Relaxed structures: ScAgTe2

Films of ScAgTe2 were cut with (001), (100) or (101) faces. Each has the bulk's composition, and bare surfaces. Indices refer to the conventional cell of the ordered crystal (P-421m). The in-plane lattice was held at the bulk's, and all atoms relaxed.

The (100) surface of ScAgTe2 (P-421m), 13.4 Å film, relaxed in HSE06:
16
Lattice="6.9194 0 0 0 4.4752 0 0 0 25.6966" pbc="T T F"
Te 4.575 1.141 6.001
Sc 3.806 3.403 7.647
Ag 6.409 0.875 7.958
Te 2.11 1.179 8.838
Te 5.649 3.249 9.824
Ag 3.415 4.463 11.03
Sc 0.242 0.946 11.13
Te 1.472 3.199 12.575
Te 4.932 1.277 13.121
Sc 3.702 3.53 14.567
Ag 6.875 0.012 14.666
Te 2.189 1.226 15.873
Te 5.569 3.297 16.858
Ag 2.949 3.601 17.738
Sc 0.347 1.072 18.05
Te 1.115 3.334 19.696

The (100) surface of ScAgTe2 (P-421m), 13.4 Å film, relaxed in PBEsol:
16
Lattice="6.6776 0 0 0 4.5558 0 0 0 25.6966" pbc="T T F"
Te 4.472 1.163 6.141
Sc 3.697 3.463 7.728
Ag 6.083 0.898 8.255
Te 2.064 1.204 8.942
Te 5.434 3.267 9.923
Ag 3.281 0 11.125
Sc 0.253 0.87 11.21
Te 1.426 3.178 12.611
Te 4.765 1.378 13.086
Sc 3.592 3.685 14.487
Ag 6.62 0 14.571
Te 2.095 1.288 15.774
Te 5.403 3.352 16.754
Ag 2.744 3.658 17.442
Sc 0.358 1.093 17.969
Te 1.134 3.392 19.555

The (100) surface of ScAgTe2 (P-421m), 13.4 Å film, relaxed in r2SCAN:
16
Lattice="6.9308 0 0 0 4.4823 0 0 0 25.6966" pbc="T T F"
Te 4.634 1.154 5.993
Sc 3.835 3.414 7.629
Ag 6.377 0.918 8.033
Te 2.108 1.185 8.814
Te 5.641 3.269 9.831
Ag 3.387 4.48 11.012
Sc 0.266 0.959 11.128
Te 1.476 3.214 12.587
Te 4.941 1.268 13.109
Sc 3.731 3.523 14.569
Ag 6.852 0.002 14.685
Te 2.175 1.213 15.866
Te 5.573 3.298 16.883
Ag 2.912 3.564 17.664
Sc 0.37 1.068 18.067
Te 1.169 3.328 19.704

The (101) surface of ScAgTe2 (P-421m), 15.1 Å film, relaxed in HSE06:
32
Lattice="6.9194 0 0 0 8.238 0 0 0 26.9591" pbc="T T F"
Te 1.324 3.885 6.485
Te 2.071 8.184 6.748
Ag 3.23 5.776 7.25
Sc 0.287 6.303 7.86
Sc 3.17 2.329 8.108
Te 5.547 0.427 8.705
Ag 0.102 2.817 8.72
Te 4.904 4.632 9.064
Te 1.439 6.368 10.444
Ag 3.564 0.023 10.612
Te 2.056 2.408 10.716
Sc 6.846 0.452 11.352
Sc 3.563 4.799 11.769
Te 5.566 2.827 12.607
Ag 6.87 5.298 12.588
Te 4.816 7.176 12.895
Te 1.356 0.479 14.064
Ag 3.411 2.357 14.371
Te 2.107 4.829 14.352
Sc 0.103 2.857 15.19
Sc 3.386 7.203 15.607
Te 5.516 5.247 16.243
Ag 0.104 7.632 16.348
Te 4.899 1.288 16.515
Te 1.444 3.023 17.895
Ag 3.562 4.838 18.239
Te 2.088 7.228 18.254
Sc 6.63 5.326 18.851
Sc 3.746 1.353 19.099
Ag 6.69 1.88 19.709
Te 5.531 7.709 20.212
Te 4.784 3.77 20.474

The (101) surface of ScAgTe2 (P-421m), 15.1 Å film, relaxed in PBEsol:
32
Lattice="6.6776 0 0 0 8.0836 0 0 0 26.9591" pbc="T T F"
Te 1.232 3.478 6.437
Te 2.026 7.757 6.757
Ag 3.06 5.32 7.302
Sc 0.214 5.894 7.781
Sc 3.096 2.079 8.145
Te 5.322 0.193 8.639
Ag 0.11 2.535 8.751
Te 4.76 4.374 9.139
Te 1.4 6.076 10.359
Ag 3.443 7.963 10.636
Te 1.999 2.258 10.755
Sc 6.608 0.311 11.263
Sc 3.434 4.701 11.845
Te 5.378 2.715 12.546
Ag 6.661 5.164 12.572
Te 4.677 7.061 12.952
Te 1.338 0.451 14.007
Ag 3.323 2.348 14.387
Te 2.039 4.797 14.413
Sc 0.096 2.811 15.114
Sc 3.269 7.201 15.696
Te 5.338 5.254 16.204
Ag 0.105 7.632 16.324
Te 4.739 1.436 16.6
Te 1.421 3.138 17.82
Ag 3.449 4.977 18.208
Te 1.983 7.319 18.32
Sc 6.435 5.433 18.815
Sc 3.553 1.618 19.178
Ag 6.399 2.192 19.657
Te 5.365 7.839 20.202
Te 4.571 4.034 20.522

The (101) surface of ScAgTe2 (P-421m), 15.1 Å film, relaxed in r2SCAN:
32
Lattice="6.9308 0 0 0 8.2514 0 0 0 26.9591" pbc="T T F"
Te 1.319 3.897 6.479
Te 2.09 8.192 6.733
Ag 3.193 5.778 7.317
Sc 0.282 6.323 7.857
Sc 3.173 2.34 8.098
Te 5.553 0.44 8.686
Ag 0.126 2.813 8.718
Te 4.927 4.634 9.057
Te 1.444 6.382 10.445
Ag 3.582 0.022 10.599
Te 2.061 2.402 10.714
Sc 6.848 0.457 11.343
Sc 3.577 4.807 11.761
Te 5.571 2.837 12.613
Ag 6.873 5.308 12.585
Te 4.826 7.193 12.887
Te 1.361 0.475 14.073
Te 2.106 4.831 14.346
Ag 3.408 2.36 14.374
Sc 0.112 2.861 15.198
Sc 3.382 7.211 15.616
Te 5.527 5.266 16.245
Ag 0.117 7.646 16.36
Te 4.909 1.285 16.514
Te 1.462 3.034 17.902
Ag 3.591 4.855 18.241
Te 2.088 7.228 18.273
Sc 6.639 5.328 18.861
Sc 3.747 1.345 19.102
Ag 6.659 1.89 19.642
Te 5.555 7.728 20.226
Te 4.784 3.771 20.48
